Relaxed crystal structures

CaBi2Se4 (Pnma), relaxed in r2SCAN:
{"group": "Pnma", "cell": {"a": 12.964, "b": 4.116, "c": 15.034}, "sites": [["Ca", "4c", 0.7602, 0.25, 0.6664], ["Bi", "4c", 0.4089, 0.25, 0.0955], ["Bi", "4c", 0.446, 0.25, 0.6147], ["Se", "4c", 0.1921, 0.25, 0.1846], ["Se", "4c", 0.1212, 0.25, 0.4444], ["Se", "4c", 0.5649, 0.25, 0.7792], ["Se", "4c", 0.3933, 0.25, 0.4255]]}
